Relaxed structures: P4/nmm PbClF(001) on P4mm BaTiO3(100)

1 cell of PbClF(001) on 1 of BaTiO3(100), with [010] along [010]; the film is strained by −1.2% and −2.7% in the plane and +2.8% along its normal. The learned potential PET-MAD placed the film on the substrate, for up to three pairs of terminations. DFT then relaxed up to 6 Å on each side of the interface, with the rest of the substrate held and the rest of the film rigid, and the same atoms of each slab alone.

The interface (5 Ba, 6 Cl, 6 F, 15 O, 6 Pb and 5 Ti atoms), relaxed in r2SCAN+rVV10:
43
Lattice="3.9762 0 0 0 4.0379 0 0 0 53.76" pbc="T T F"
O 1.981 1.968 6.736
Ba 0.01 0.02 6.781
O 3.968 1.98 8.646
Ti 2.004 2.074 8.629
O 1.986 3.969 8.639
Ba 0.004 0.014 10.686
O 1.986 1.972 10.676
O 0 1.974 12.646
Ti 1.988 2.087 12.646
O 1.988 3.953 12.646
Ba 0 0.013 14.635
O 1.988 1.974 14.635
O 0 1.974 16.623
Ti 1.988 2.087 16.623
O 1.988 3.953 16.623
Ba 0 0.013 18.611
O 1.988 1.974 18.611
O 0.044 1.97 20.598
Ti 1.923 2.1 20.584
O 2.003 3.942 20.596
O 2.015 1.965 22.587
Ba 3.955 0.013 22.656
Ti 1.905 2.105 24.482
O 0.084 1.946 24.582
O 2.023 3.901 24.579
Cl 2.104 1.856 27.074
Pb 0.117 3.874 27.976
F 0.12 1.859 29.505
F 2.101 3.881 29.508
Pb 2.108 1.861 31.024
Cl 0.119 3.881 32.114
Cl 2.108 1.855 34.294
Pb 0.12 3.877 35.383
F 0.119 1.861 36.9
F 2.108 3.874 36.905
Pb 2.107 1.859 38.421
Cl 0.119 3.881 39.511
Cl 2.108 1.855 41.691
Pb 0.122 3.875 42.793
F 0.124 1.856 44.311
F 2.111 3.877 44.322
Pb 2.108 1.849 45.847
Cl 0.125 3.875 46.975

The strained slab of P4/nmm PbClF(001) alone (6 Cl, 6 F and 6 Pb atoms), relaxed in r2SCAN+rVV10:
18
Lattice="3.9762 0 0 0 4.0379 0 0 0 33.6" pbc="T T F"
Cl 2.113 1.867 6.757
Pb 0.123 3.885 7.889
F 0.124 1.869 9.399
F 2.112 3.887 9.407
Pb 2.113 1.868 10.919
Cl 0.124 3.886 12.016
Cl 2.114 1.859 14.196
Pb 0.126 3.881 15.285
F 0.125 1.866 16.802
F 2.113 3.879 16.808
Pb 2.113 1.864 18.324
Cl 0.124 3.886 19.413
Cl 2.114 1.859 21.593
Pb 0.127 3.88 22.695
F 0.13 1.861 24.213
F 2.117 3.882 24.224
Pb 2.113 1.854 25.749
Cl 0.131 3.88 26.878

The interface (5 Ba, 6 Cl, 6 F, 15 O, 6 Pb and 5 Ti atoms), relaxed in r2SCAN+rVV10:
43
Lattice="3.9762 0 0 0 4.0379 0 0 0 56" pbc="T T F"
O 0.096 1.929 7.387
O 2.035 3.887 7.409
Ti 1.912 2.096 7.519
Ba 3.957 0.009 9.32
O 2.011 1.966 9.399
O 0.048 1.962 11.387
Ti 1.919 2.101 11.405
O 2.007 3.935 11.389
Ba 0 0.013 13.373
O 1.988 1.974 13.373
O 0 1.974 15.361
Ti 1.988 2.087 15.361
O 1.988 3.953 15.361
Ba 0 0.013 17.349
O 1.988 1.974 17.349
O 0 1.974 19.337
Ti 1.988 2.087 19.337
O 1.988 3.953 19.337
Ba 3.971 0.01 21.304
O 1.994 1.974 21.31
O 0.015 1.984 23.334
O 1.992 3.969 23.34
Ti 1.959 2.07 23.363
Ba 3.965 0.011 25.21
O 1.996 1.972 25.264
Cl 0.04 3.918 28.518
Pb 2.028 1.9 29.6
F 0.04 1.898 31.111
F 2.028 3.917 31.103
Pb 0.04 3.916 32.632
Cl 2.029 1.897 33.708
Cl 0.042 3.908 35.888
Pb 2.03 1.893 36.977
F 0.042 1.89 38.499
F 2.029 3.915 38.494
Pb 0.041 3.913 40.016
Cl 2.029 1.897 41.105
Cl 0.042 3.908 43.285
Pb 2.031 1.891 44.387
F 0.045 1.893 45.916
F 2.034 3.91 45.905
Pb 0.042 3.903 47.441
Cl 2.035 1.891 48.57
